Relaxed point defects in BaSr2Sc2CuLiTe2O5 (I-4m2)

Each is one defect in a periodic cell, named by the atoms that it adds and removes. Nearby atoms may have rearranged, and its site needn't be the most stable one. Unless it was free, the lattice is the bulk crystal's, which may come from another functional.

O in place of one Sr atom (Ba9Cu9Li9O46Sc18Sr17Te18, charge -4), relaxed in r2SCAN:
126
Lattice="12.5737 0 0 0 12.5737 0 6.2868 6.2868 14.1469" pbc="T T T"
O 8.5 4.121 0.04
O 12.514 4.169 0.001
O 8.497 8.449 0.041
O 12.516 8.398 0.001
O 8.406 12.569 0.007
Ba 6.495 6.282 0.093
Sc 4.21 4.222 1.944
Sc 4.213 8.342 1.942
Sc 8.432 4.156 2.02
Sc 12.573 4.168 1.99
Sc 8.43 8.409 2.02
Sc 12.574 8.398 1.991
Sc 4.193 12.571 1.956
Sc 8.385 12.57 1.991
Sc 12.614 12.57 1.952
O 4.207 2.108 2.222
O 2.103 4.199 2.231
O 2.105 8.367 2.228
O 4.205 10.459 2.218
O 10.495 12.568 2.248
O 8.401 2.078 2.328
O 12.586 2.087 2.29
O 6.317 4.192 2.256
O 10.503 4.162 2.319
O 4.213 6.283 2.345
O 8.448 6.283 2.313
O 12.564 6.284 2.301
O 6.318 8.372 2.258
O 10.503 8.405 2.318
O 8.403 10.489 2.327
O 12.587 10.481 2.29
O 2.117 12.568 2.277
O 6.289 12.57 2.292
Sr 2.117 2.094 3.673
Sr 6.28 2.088 3.701
Sr 10.506 2.057 3.733
Sr 2.098 6.285 3.715
Sr 6.314 6.284 3.732
Sr 10.507 6.285 3.747
Sr 2.117 10.47 3.675
Sr 6.279 10.477 3.699
Sr 10.507 10.509 3.736
Te 4.185 4.187 5.416
Te 8.396 4.168 5.44
Te 12.589 4.166 5.435
Te 4.182 8.376 5.414
Te 8.398 8.398 5.441
Te 12.59 8.403 5.435
Te 4.16 12.574 5.427
Te 12.591 12.57 5.428
Te 8.389 12.571 5.473
Li 6.282 4.201 7.04
Cu 8.395 6.283 7.044
Cu 12.582 6.284 7.029
Li 6.28 8.368 7.039
Li 6.247 12.572 7.048
Li 10.49 4.128 7.102
Li 14.676 4.15 7.091
Cu 4.191 6.284 7.06
Li 10.491 8.441 7.101
Li 14.677 8.42 7.092
Cu 4.105 10.456 7.083
Cu 8.404 10.468 7.141
Cu 12.561 10.49 7.102
Li 10.523 12.572 7.102
Li 14.635 12.57 7.116
Cu 4.106 14.686 7.084
Cu 8.405 14.672 7.144
Cu 12.56 14.651 7.1
Te 6.3 6.285 8.675
Te 10.494 6.286 8.652
Te 14.663 6.285 8.671
Te 6.228 10.453 8.655
Te 14.625 10.498 8.736
Te 14.625 14.645 8.733
Te 6.225 14.692 8.654
Te 10.492 10.529 8.752
Te 10.495 14.618 8.754
Sr 8.153 12.567 10.271
Sr 8.435 8.41 10.397
Sr 12.556 8.389 10.443
Sr 16.745 8.374 10.391
Sr 16.706 12.571 10.439
Sr 8.438 16.736 10.403
Sr 12.554 16.756 10.443
Sr 16.744 16.769 10.395
O 8.369 6.29 11.845
O 8.254 10.303 11.842
O 16.761 10.429 11.806
O 16.76 14.715 11.806
O 8.255 14.836 11.841
O 12.601 6.288 11.868
O 16.777 6.284 11.856
O 6.219 8.348 11.879
O 10.459 8.332 11.868
O 14.77 8.339 11.886
O 6.202 12.571 11.89
O 6.223 16.794 11.877
O 10.462 16.823 11.869
O 14.763 16.802 11.885
O 9.495 12.567 12.045
O 11.831 12.565 12.043
Sc 6.295 6.283 12.125
Sc 10.484 6.288 12.107
Sc 14.688 6.284 12.14
O 12.673 10.106 12.101
Sc 6.27 10.447 12.118
Sc 14.641 10.505 12.146
Sc 10.688 10.908 12.072
Sc 10.694 14.217 12.069
Sc 14.64 14.636 12.147
Sc 6.27 14.696 12.119
O 12.672 15.032 12.096
O 14.9 12.571 12.169
Ba 8.505 8.498 13.941
Ba 8.512 16.641 13.932
Ba 12.531 16.72 14.05
O 6.281 6.283 14.127
O 10.479 6.289 14.127
Ba 12.538 8.418 14.052
Ba 16.765 8.369 14.063
O 10.492 10.555 14.118
Ba 8.286 12.569 14.138
Ba 16.772 12.573 14.111
O 10.495 14.58 14.117
Ba 16.768 16.769 14.056

O in place of one Sr atom (Ba9Cu9Li9O46Sc18Sr17Te18, charge -3, atomic moments summing to 0.7 μB), relaxed in r2SCAN:
126
Lattice="12.5737 0 0 0 12.5737 0 6.2868 6.2868 14.1469" pbc="T T T"
O 4.215 0.067 0.023
O 4.149 4.034 0.022
O 8.475 4.089 0
O 8.482 8.433 -0.001
O 12.39 8.369 0.046
O 4.225 8.429 0.082
Sc 4.207 4.159 1.991
Sc 8.404 4.165 1.983
Sc 12.593 4.177 1.997
Sc 4.221 8.364 2.009
Sc 8.4 8.371 1.978
Sc 12.556 8.365 2.014
Sc 12.595 12.55 1.99
Sc 4.214 12.57 2.009
Sc 8.395 12.556 1.988
O 6.307 4.152 2.215
O 8.415 6.27 2.221
O 2.093 8.365 2.236
O 2.117 12.564 2.246
O 10.495 12.558 2.239
O 4.211 2.075 2.337
O 8.408 2.071 2.29
O 12.591 2.076 2.27
O 2.11 4.165 2.259
O 10.501 4.167 2.262
O 4.199 6.257 2.261
O 12.582 6.272 2.28
O 6.32 8.377 2.27
O 10.477 8.367 2.33
O 4.21 10.477 2.291
O 8.405 10.466 2.265
O 12.581 10.459 2.265
O 6.306 12.565 2.268
Sr 2.117 2.078 3.729
Sr 6.31 2.076 3.736
Sr 2.121 6.279 3.711
Sr 6.304 6.27 3.658
Sr 10.487 6.275 3.716
Sr 2.123 10.448 3.705
Sr 6.304 10.463 3.717
Sr 10.486 10.459 3.718
Sr 10.505 2.075 3.754
Te 8.356 4.24 5.343
Te 12.65 12.474 5.346
Te 4.225 4.184 5.436
Te 12.646 4.248 5.358
Te 4.208 8.362 5.449
Te 8.382 12.5 5.385
Te 8.399 8.369 5.452
Te 12.589 8.371 5.454
Te 4.209 12.549 5.466
Cu 12.865 14.64 6.77
Li 10.475 4.346 6.913
Cu 8.432 14.677 6.909
Li 10.531 12.403 6.963
Li 6.328 4.181 7.064
Li 14.709 4.167 7.082
Cu 4.206 6.268 7.097
Cu 8.395 6.284 7.079
Cu 12.589 6.284 7.086
Li 6.301 8.373 7.091
Li 10.489 8.405 7.118
Li 14.695 8.39 7.109
Cu 4.186 10.446 7.138
Cu 8.442 10.442 7.139
Cu 12.603 10.447 7.123
Li 6.329 12.548 7.07
Li 14.665 12.524 7.113
Cu 4.226 14.671 7.115
Te 10.676 14.674 8.111
Te 6.316 6.258 8.719
Te 10.489 6.26 8.719
Te 14.669 6.259 8.714
Te 6.32 10.476 8.725
Te 14.687 14.631 8.696
Te 6.399 14.652 8.68
Te 10.531 10.509 8.764
Te 14.67 10.476 8.76
O 9.925 14.687 10.236
Sr 8.41 8.375 10.419
Sr 12.587 8.387 10.444
Sr 16.78 8.366 10.413
Sr 16.767 12.563 10.429
Sr 12.505 16.636 10.424
Sr 16.776 16.729 10.394
Sr 8.523 12.676 10.457
Sr 8.479 16.632 10.466
O 16.763 14.674 11.806
O 8.398 6.27 11.89
O 12.587 6.269 11.853
O 16.784 6.262 11.87
O 14.711 8.346 11.871
O 6.304 8.357 11.896
O 10.472 8.358 11.855
O 8.392 10.442 11.864
O 16.798 10.434 11.852
O 6.285 12.562 11.896
O 6.282 16.745 11.897
O 14.686 16.752 11.853
Sc 6.315 6.252 12.134
Sc 14.673 6.256 12.117
O 12.596 10.323 12.116
Sc 6.318 10.477 12.127
Sc 14.661 10.485 12.126
O 14.821 12.547 12.125
Sc 10.519 14.601 12.131
Sc 14.658 14.619 12.126
O 12.605 14.765 12.107
O 10.498 16.805 12.052
Sc 10.493 6.282 12.166
Sc 10.517 10.478 12.156
O 10.375 12.516 12.24
Sc 6.268 14.651 12.202
O 8.295 14.676 12.273
Ba 12.578 12.563 13.917
Ba 8.397 8.374 14.118
Ba 12.599 8.392 14.129
Ba 16.78 8.371 14.111
O 6.298 10.45 14.142
Ba 16.748 12.538 14.123
Ba 8.424 12.592 14.127
Ba 8.443 16.696 14.124
Ba 12.556 16.711 14.109
Ba 16.757 16.753 14.114
O 6.296 18.845 14.139
O 14.689 18.849 14.132

O in place of one Cu atom (Ba9Cu8Li9O46Sc18Sr18Te18, charge -1), loosely relaxed in r2SCAN:
126
Lattice="12.5737 0 0 0 12.5737 0 6.2868 6.2868 14.1469" pbc="T T T"
O 0.002 0.013 0
O 4.201 0.029 0.003
O 8.388 0.006 0.009
Ba 2.092 2.105 -0.001
Ba 6.301 2.097 0.012
Ba 10.486 2.105 0.03
O 0.011 4.173 0.003
O 4.216 4.172 -0.001
O 8.365 4.191 0.001
Ba 10.486 6.282 0.014
O 4.214 8.378 0.005
O 8.386 8.381 0.012
O 12.556 8.4 0.009
Ba 10.478 10.478 0.005
Sc 4.208 4.193 1.998
Sc 8.386 4.194 2.002
Sc 12.585 4.203 2.02
Sc 4.217 8.374 1.992
Sc 8.388 8.381 2.01
Sc 12.573 8.388 1.998
Sc 4.204 12.583 1.998
Sc 8.387 12.577 2.012
Sc 12.584 12.573 2.004
O 8.372 2.099 2.249
O 2.118 4.201 2.212
O 10.481 4.214 2.205
O 12.591 6.305 2.21
O 2.113 8.387 2.23
O 12.593 10.479 2.246
O 2.111 12.567 2.242
O 4.205 2.099 2.277
O 12.595 2.094 2.263
O 6.296 4.194 2.267
O 4.21 6.286 2.265
O 8.388 6.288 2.282
O 6.298 8.38 2.26
O 10.483 8.388 2.262
O 4.206 10.478 2.256
O 8.386 10.479 2.274
O 6.291 12.572 2.255
O 10.487 12.569 2.259
Sr 2.116 2.119 3.728
Sr 2.11 6.3 3.733
Sr 10.5 6.287 3.747
Sr 2.135 10.447 3.675
Sr 6.29 10.48 3.746
Sr 10.485 10.483 3.74
Sr 6.295 2.099 3.751
Sr 10.486 2.111 3.758
Sr 6.301 6.276 3.752
Te 12.642 4.28 5.301
Te 4.2 8.382 5.444
Te 8.395 8.373 5.446
Te 12.597 8.433 5.436
Te 12.705 12.522 5.406
Te 4.2 4.181 5.46
Te 8.422 4.164 5.475
Te 4.157 12.566 5.453
Te 8.325 12.557 5.45
O 11.345 13.834 5.836
Li 10.669 3.928 7.024
Cu 12.599 6.284 7.013
Li 14.6 4.127 7.071
Li 6.303 4.176 7.083
Cu 4.189 6.277 7.084
Cu 8.4 6.269 7.08
Li 6.297 8.381 7.081
Li 10.496 8.381 7.087
Li 14.677 8.384 7.084
Cu 4.186 10.475 7.085
Cu 8.361 10.477 7.071
Cu 12.56 10.551 7.074
Li 6.255 12.573 7.091
Li 10.455 12.822 7.078
Cu 4.143 14.666 7.124
Li 14.694 12.64 7.176
Cu 8.36 14.665 7.157
Te 10.507 6.244 8.671
Te 6.291 6.284 8.714
Te 14.666 6.28 8.706
Te 6.278 10.474 8.727
Te 10.476 10.522 8.677
Te 14.672 10.474 8.728
Te 6.258 14.666 8.741
Te 14.663 14.683 8.805
Te 10.401 14.686 8.928
Sr 8.398 8.379 10.397
Sr 12.568 8.379 10.395
Sr 16.758 8.379 10.416
Sr 8.372 12.579 10.432
Sr 12.57 12.587 10.41
Sr 16.753 12.583 10.425
Sr 8.375 16.771 10.424
Sr 12.573 16.761 10.419
Sr 16.753 16.76 10.412
O 8.385 6.298 11.882
O 12.575 6.294 11.887
O 16.764 6.292 11.885
O 6.287 8.382 11.892
O 10.482 8.384 11.879
O 14.663 8.382 11.905
O 8.386 10.469 11.881
O 12.573 10.474 11.87
O 16.763 10.472 11.896
O 6.277 12.571 11.92
O 10.476 12.564 11.937
O 14.667 12.57 11.925
O 12.576 14.672 11.919
O 16.767 14.672 11.926
O 6.277 16.772 11.909
O 14.669 16.772 11.931
O 8.364 14.672 11.969
O 10.476 16.779 11.953
Sc 6.286 6.293 12.148
Sc 10.482 6.293 12.15
Sc 10.484 10.478 12.145
Sc 14.665 10.478 12.146
Sc 10.468 14.67 12.132
Sc 14.673 14.67 12.144
Sc 14.669 6.29 12.154
Sc 6.288 10.473 12.151
Sc 6.28 14.673 12.161
Ba 8.383 12.582 14.139
Ba 12.578 12.585 14.131
Ba 8.39 16.755 14.112
Ba 12.575 16.756 14.139

O in place of one Cu atom (Ba9Cu8Li9O46Sc18Sr18Te18, charge -3), relaxed in r2SCAN:
126
Lattice="12.5737 0 0 0 12.5737 0 6.2868 6.2868 14.1469" pbc="T T T"
O 8.398 0.021 0.01
O 4.196 0.066 0.013
Ba 2.081 2.091 0.026
Ba 6.321 2.091 0.037
O 4.196 4.116 0.013
O 0.021 4.182 0.005
O 8.397 4.162 0.012
Ba 2.12 6.288 0.006
Ba 10.494 6.262 0.028
O 4.19 8.377 0.039
O 8.489 8.376 0.012
O 12.547 8.378 0.015
Ba 2.121 10.467 0.006
Ba 10.494 10.492 0.035
O 0.019 12.573 0.005
Ba 10.495 2.092 0.133
Sc 4.195 4.172 2.008
Sc 8.387 4.191 2.037
Sc 12.579 4.188 2.035
Sc 4.187 8.378 1.999
Sc 8.411 8.378 2
Sc 12.578 8.379 2.007
Sc 4.195 12.585 2.008
Sc 8.387 12.564 2.035
Sc 12.579 12.567 2.035
O 12.605 2.091 2.217
O 2.111 4.185 2.224
O 6.277 4.192 2.211
O 10.484 4.215 2.197
O 8.384 6.297 2.207
O 12.588 6.296 2.217
O 6.295 8.375 2.216
O 8.383 10.46 2.205
O 12.59 10.462 2.218
O 10.483 12.542 2.199
O 2.111 12.572 2.223
O 6.277 12.565 2.21
O 4.191 2.092 2.312
O 8.366 2.091 2.252
O 4.188 6.278 2.253
O 2.099 8.378 2.253
O 10.493 8.377 2.289
O 4.185 10.479 2.25
Sr 2.098 6.28 3.733
Sr 6.264 6.307 3.708
Sr 6.259 10.444 3.703
Sr 2.098 10.478 3.735
Sr 10.496 10.479 3.75
Sr 2.08 2.093 3.766
Sr 6.295 2.094 3.758
Sr 10.495 6.278 3.752
Sr 10.451 2.092 3.934
Te 12.632 4.265 5.303
Te 8.26 4.379 5.278
Te 8.262 12.38 5.276
Te 12.632 12.488 5.307
Te 4.195 8.377 5.449
Te 8.397 8.376 5.431
Te 12.585 8.377 5.436
Te 4.174 4.18 5.461
Te 4.173 12.577 5.461
O 10.144 14.661 6.203
Cu 8.253 14.666 6.691
Li 10.566 3.624 6.969
Li 6.325 4.205 7.028
Cu 12.588 6.246 7.027
Cu 12.589 10.509 7.028
Li 6.323 12.552 7.028
Li 10.556 13.119 6.969
Li 14.581 4.105 7.073
Cu 4.195 6.266 7.088
Cu 8.398 6.291 7.076
Li 6.311 8.378 7.072
Li 10.493 8.378 7.106
Li 14.66 8.378 7.086
Cu 4.195 10.491 7.083
Cu 8.397 10.467 7.073
Li 14.581 12.651 7.074
Cu 4.218 14.666 7.158
Te 6.435 14.665 8.623
Te 10.504 6.213 8.663
Te 6.303 6.28 8.718
Te 14.678 6.272 8.709
Te 6.3 10.475 8.716
Te 10.502 10.547 8.668
Te 14.678 10.486 8.71
Te 14.718 14.664 8.806
Te 10.567 14.657 9.2
Sr 8.427 8.376 10.399
Sr 12.578 8.377 10.391
Sr 16.78 8.375 10.43
Sr 8.427 12.583 10.431
Sr 16.802 12.586 10.406
Sr 8.426 16.747 10.43
Sr 16.802 16.744 10.403
Sr 12.615 12.568 10.459
Sr 12.617 16.762 10.459
O 8.404 6.289 11.884
O 12.599 6.3 11.898
O 16.79 6.282 11.879
O 6.313 8.377 11.89
O 10.504 8.377 11.859
O 14.688 8.377 11.884
O 8.404 10.466 11.88
O 12.599 10.455 11.896
O 16.79 10.471 11.878
O 6.311 12.566 11.899
O 14.716 12.557 11.937
O 16.814 14.665 11.873
O 6.31 16.762 11.9
O 14.717 16.769 11.938
O 10.505 12.537 12.036
O 8.385 14.665 12.013
O 10.505 16.791 12.037
Sc 10.51 14.664 12.145
O 12.641 14.665 12.07
Sc 6.307 6.289 12.157
Sc 10.499 6.295 12.165
Sc 14.697 6.292 12.163
Sc 6.307 10.466 12.158
Sc 10.499 10.46 12.165
Sc 14.698 10.462 12.165
Sc 6.311 14.664 12.175
Sc 14.721 14.663 12.16
Ba 12.591 12.585 14.142
Ba 12.591 16.743 14.144

O in place of one Cu atom (Ba9Cu8Li9O46Sc18Sr18Te18, charge -2, atomic moments summing to 0.8 μB), relaxed in r2SCAN:
126
Lattice="12.5737 0 0 0 12.5737 0 6.2868 6.2868 14.1469" pbc="T T T"
O 4.211 0.046 0.014
O 8.391 0.01 0.011
Ba 2.09 2.09 0.02
Ba 6.311 2.09 0.019
O 4.21 4.136 0.013
O 0.016 4.188 -0.001
O 8.391 4.171 0.011
Ba 2.119 6.286 0.007
Ba 10.496 6.27 0.022
O 4.2 8.378 0.03
O 8.456 8.378 0.018
O 12.554 8.379 0.014
Ba 2.118 10.47 0.007
Ba 10.496 10.487 0.022
O 0.014 12.566 -0.001
Ba 10.502 2.09 0.067
Sc 4.201 4.177 2.009
Sc 8.389 4.19 2.021
Sc 12.588 4.193 2.02
Sc 4.193 8.378 2.001
Sc 8.408 8.378 2.01
Sc 12.58 8.378 2.008
Sc 4.201 12.58 2.009
Sc 8.39 12.566 2.02
Sc 12.587 12.562 2.02
O 12.605 2.092 2.211
O 2.115 4.189 2.219
O 6.289 4.187 2.244
O 10.485 4.207 2.208
O 12.588 6.295 2.217
O 2.104 8.378 2.246
O 6.297 8.378 2.239
O 12.589 10.462 2.217
O 10.484 12.549 2.21
O 2.115 12.567 2.219
O 6.289 12.569 2.245
O 4.205 2.092 2.307
O 8.372 2.092 2.271
O 4.198 6.28 2.259
O 8.386 6.289 2.251
O 10.492 8.379 2.279
O 4.198 10.477 2.259
O 8.386 10.468 2.252
Sr 2.086 2.092 3.744
Sr 2.1 6.287 3.73
Sr 6.273 6.3 3.72
Sr 10.501 6.281 3.746
Sr 2.1 10.469 3.73
Sr 6.272 10.457 3.719
Sr 10.501 10.477 3.747
Sr 6.299 2.092 3.756
Sr 10.489 2.092 3.794
Te 12.637 4.251 5.297
Te 12.638 12.503 5.299
Te 8.291 4.353 5.384
Te 4.195 8.377 5.448
Te 8.396 8.379 5.448
Te 12.583 8.377 5.433
Te 8.288 12.407 5.38
Te 4.171 4.181 5.456
Te 4.17 12.574 5.456
O 10.177 14.661 6.11
Cu 8.418 14.664 6.786
Li 10.62 3.654 6.934
Li 10.619 13.096 6.938
Cu 12.586 6.242 7.022
Cu 12.587 10.512 7.023
Li 14.587 4.111 7.076
Li 6.273 4.239 7.056
Cu 4.186 6.272 7.087
Cu 8.387 6.315 7.117
Li 6.298 8.377 7.08
Li 10.502 8.379 7.112
Li 14.66 8.377 7.086
Cu 8.386 10.444 7.117
Cu 4.187 10.483 7.085
Li 6.272 12.515 7.058
Li 14.587 12.644 7.076
Cu 4.197 14.664 7.129
Te 6.415 14.665 8.601
Te 10.511 6.208 8.668
Te 6.285 6.291 8.738
Te 14.669 6.265 8.709
Te 6.281 10.463 8.739
Te 10.511 10.549 8.671
Te 14.671 10.49 8.709
Te 14.717 14.664 8.802
Te 10.513 14.667 9.146
Sr 8.427 8.377 10.394
Sr 12.572 8.377 10.391
Sr 16.772 8.377 10.425
Sr 8.413 12.567 10.444
Sr 12.601 12.577 10.446
Sr 16.787 12.582 10.413
Sr 16.786 16.745 10.413
Sr 8.413 16.761 10.443
Sr 12.602 16.751 10.446
O 8.401 6.296 11.885
O 12.595 6.292 11.889
O 16.782 6.285 11.884
O 6.307 8.377 11.901
O 10.5 8.377 11.877
O 14.683 8.376 11.894
O 8.401 10.459 11.883
O 12.595 10.463 11.889
O 16.782 10.469 11.887
O 6.302 12.568 11.893
O 14.703 12.56 11.932
O 16.804 14.664 11.882
O 6.302 16.759 11.893
O 14.703 16.766 11.931
O 10.5 12.543 12.015
O 8.379 14.664 11.993
O 12.624 14.664 12.021
O 10.499 16.785 12.015
Sc 6.303 10.469 12.15
Sc 10.496 14.664 12.14
Sc 6.303 6.285 12.15
Sc 10.499 6.291 12.163
Sc 14.689 6.286 12.161
Sc 10.499 10.464 12.162
Sc 14.688 10.467 12.16
Sc 6.305 14.664 12.176
Sc 14.709 14.664 12.159
Ba 12.583 12.587 14.144
Ba 12.584 16.743 14.144

O in place of one Sc atom (Ba9Cu9Li9O46Sc17Sr18Te18, charge -3), loosely relaxed in r2SCAN:
126
Lattice="12.5737 0 0 0 12.5737 0 6.2868 6.2868 14.1469" pbc="T T T"
Ba 6.288 6.285 0.004
Ba 10.667 2.008 0.088
Ba 10.657 10.546 0.06
Ba 1.907 1.899 0.162
Ba 1.901 10.678 0.167
O 10.481 12.544 1.771
Sc 4.202 4.174 1.995
Sc 8.398 4.192 1.977
Sc 12.606 4.254 1.97
Sc 12.61 8.315 1.969
Sc 4.202 8.396 1.993
Sc 8.396 8.381 1.977
Sc 4.253 12.573 1.987
Sc 8.343 12.57 1.979
O 8.383 2.124 2.203
O 2.137 4.228 2.225
O 10.472 4.279 2.218
O 2.14 8.333 2.223
O 10.474 8.299 2.207
O 8.378 10.446 2.213
O 2.296 12.573 2.201
O 4.251 2.11 2.26
O 12.57 2.31 2.26
O 6.305 4.198 2.263
O 4.234 6.284 2.276
O 8.362 6.287 2.286
O 6.304 8.37 2.262
O 12.586 10.258 2.253
O 4.249 10.461 2.259
O 6.323 12.573 2.33
O 12.605 6.284 2.393
O 9.987 12.58 3.193
Sr 1.991 1.975 3.626
Sr 1.995 10.594 3.629
Sr 6.32 2.101 3.737
Sr 10.611 2.196 3.72
Sr 2.14 6.285 3.734
Sr 6.301 6.287 3.726
Sr 10.481 6.292 3.735
Sr 10.621 10.393 3.698
Sr 6.32 10.472 3.736
Te 4.197 4.165 5.423
Te 8.405 4.181 5.449
Te 4.195 8.407 5.425
Te 4.19 12.572 5.45
Te 12.614 4.207 5.488
Te 8.406 8.401 5.45
Te 12.61 8.372 5.482
Te 12.583 12.577 5.517
Te 8.334 12.577 5.584
Cu 4.211 6.285 7.022
Li 6.29 4.185 7.063
Li 10.498 4.188 7.081
Li 14.708 4.181 7.086
Cu 8.394 6.292 7.055
Cu 12.59 6.292 7.111
Li 6.291 8.39 7.06
Li 10.499 8.389 7.078
Li 14.703 8.395 7.082
Cu 4.199 10.489 7.072
Cu 8.379 10.48 7.128
Cu 12.591 10.481 7.102
Li 6.241 12.575 7.132
Li 10.482 12.572 7.095
Li 14.684 12.573 7.089
Cu 4.199 14.658 7.071
Cu 8.378 14.673 7.127
Cu 12.591 14.668 7.101
Te 6.295 6.288 8.684
Te 10.475 6.288 8.703
Te 14.711 6.29 8.697
Te 6.271 10.455 8.733
Te 10.493 10.467 8.734
Te 14.692 10.477 8.727
Te 6.273 14.694 8.734
Te 10.492 14.68 8.731
Te 14.691 14.67 8.729
Sr 8.404 8.392 10.437
Sr 12.588 8.384 10.395
Sr 16.763 8.392 10.426
Sr 8.406 12.573 10.38
Sr 12.577 12.573 10.42
Sr 16.77 12.572 10.4
Sr 8.407 16.756 10.435
Sr 12.586 16.762 10.389
Sr 16.763 16.757 10.429
O 8.422 6.288 11.819
O 12.579 6.285 11.784
O 16.746 6.289 11.823
O 6.293 8.412 11.846
O 8.402 10.503 11.841
O 6.303 12.573 11.818
O 8.402 14.645 11.838
O 6.295 16.735 11.846
O 10.512 8.384 11.867
O 14.663 8.39 11.871
O 12.584 10.48 11.861
O 16.774 10.498 11.862
O 10.488 12.573 11.89
O 14.678 12.573 11.867
O 16.773 14.649 11.862
O 12.583 14.668 11.859
O 10.513 16.763 11.868
O 14.661 16.756 11.87
Sc 6.295 6.287 12.055
Sc 10.496 6.287 12.134
Sc 14.667 6.287 12.131
Sc 6.309 10.491 12.118
Sc 10.481 10.461 12.149
Sc 14.686 10.472 12.137
Sc 6.311 14.654 12.116
Sc 10.48 14.686 12.148
Sc 14.683 14.672 12.134
O 6.306 6.29 13.947
O 10.576 6.287 14.118
O 14.532 6.287 14.093
Ba 12.595 8.391 14.132
O 10.524 10.507 14.138
O 14.652 10.528 14.125
O 6.308 10.56 14.104
Ba 8.44 12.57 14.127
Ba 16.756 12.571 14.132
O 6.309 14.581 14.103
O 10.524 14.635 14.136
O 14.651 14.624 14.123
Ba 12.59 16.756 14.137

O in place of one Sc atom (Ba9Cu9Li9O46Sc17Sr18Te18, charge -5), loosely relaxed in r2SCAN:
126
Lattice="12.5737 0 0 0 12.5737 0 6.2868 6.2868 14.1469" pbc="T T T"
Ba 10.72 1.922 0.043
Ba 6.358 2.101 0.02
O 4.242 4.224 0.009
Ba 2.162 6.287 0.005
Ba 6.287 6.293 0.029
O 4.238 8.348 0.006
Ba 6.353 10.474 0.03
Ba 10.696 10.613 0.016
Ba 1.959 1.918 0.158
Ba 1.944 10.662 0.165
O 10.434 12.541 1.53
Sc 8.431 4.209 1.943
Sc 8.453 12.581 1.935
O 8.378 2.181 1.998
Sc 4.241 4.161 2.02
Sc 12.61 4.237 1.98
Sc 12.605 8.344 1.982
Sc 4.235 8.41 2.016
Sc 8.432 8.377 1.953
Sc 4.291 12.575 1.981
O 8.369 10.405 2.055
O 12.631 2.287 2.2
O 10.499 4.274 2.191
O 10.498 8.31 2.182
O 12.642 10.291 2.203
O 2.33 12.575 2.223
O 4.294 2.105 2.284
O 2.164 4.227 2.252
O 6.334 4.214 2.274
O 4.259 6.286 2.295
O 8.396 6.293 2.331
O 2.163 8.342 2.25
O 6.329 8.358 2.267
O 4.286 10.468 2.279
O 6.328 12.572 2.301
O 12.627 6.289 2.38
Sr 10.555 1.897 3.507
Sr 10.556 10.762 3.482
Sr 2.018 1.979 3.618
Sr 2.019 10.596 3.623
Sr 6.481 1.991 3.738
Sr 2.152 6.288 3.721
Sr 6.343 6.289 3.732
Sr 10.494 6.293 3.726
Sr 6.455 10.568 3.736
O 9.101 12.647 3.739
Te 4.226 4.149 5.409
Te 8.447 4.11 5.448
Te 12.596 4.166 5.423
Te 4.222 8.419 5.407
Te 12.59 8.418 5.422
Te 8.442 8.452 5.454
Te 4.164 12.571 5.454
Te 12.532 12.574 5.511
Te 8.088 12.527 6.175
Li 6.317 4.166 7.047
Li 14.697 4.178 7.037
Cu 4.223 6.283 6.995
Cu 8.411 6.284 6.997
Cu 12.596 6.294 7.011
Li 6.31 8.397 7.05
Li 14.691 8.397 7.037
Li 10.521 4.154 7.064
Li 10.521 8.42 7.064
Cu 4.167 10.472 7.064
Cu 12.583 10.477 7.083
Li 10.447 12.564 7.146
Li 14.646 12.573 7.076
Cu 4.172 14.672 7.064
Cu 12.582 14.679 7.082
Cu 8.364 14.759 7.341
Cu 8.359 10.335 7.402
Li 5.92 12.562 7.428
Te 10.496 6.284 8.644
Te 6.309 6.283 8.659
Te 14.707 6.287 8.658
Te 14.676 10.474 8.714
Te 14.676 14.675 8.71
Te 6.169 10.364 8.84
Te 10.551 10.444 8.794
Te 10.541 14.693 8.78
Te 6.184 14.766 8.826
Sr 8.395 12.567 10.33
Sr 8.431 8.403 10.416
Sr 12.583 8.393 10.399
Sr 12.57 12.574 10.446
Sr 16.764 12.575 10.428
Sr 8.432 16.74 10.415
Sr 12.581 16.75 10.392
Sr 16.752 16.763 10.444
Sr 16.747 8.377 10.467
O 8.461 6.285 11.717
O 12.56 6.283 11.686
O 6.32 8.407 11.847
O 14.648 8.404 11.848
O 8.411 10.507 11.821
O 6.31 12.572 11.813
O 14.674 12.576 11.804
O 8.412 14.635 11.816
O 6.319 16.735 11.841
O 14.654 16.741 11.837
O 16.766 6.279 11.852
O 10.513 8.384 11.868
O 12.585 10.49 11.872
O 16.772 10.509 11.882
O 10.488 12.572 11.905
O 16.774 14.641 11.875
O 12.584 14.657 11.871
O 10.516 16.759 11.866
Sc 6.355 6.284 12.009
Sc 10.511 6.285 12.117
Sc 14.64 6.285 12.089
Sc 6.318 10.487 12.118
Sc 14.688 10.488 12.142
Sc 6.323 14.656 12.114
Sc 14.687 14.662 12.138
Sc 10.486 10.461 12.168
Sc 10.484 14.684 12.166
O 6.495 6.289 13.885
O 14.371 6.279 13.982
O 10.574 6.285 14.104
O 6.363 10.584 14.107
O 14.631 10.658 14.104
Ba 16.789 12.573 14.137
O 14.641 14.528 14.107
O 6.36 14.564 14.104
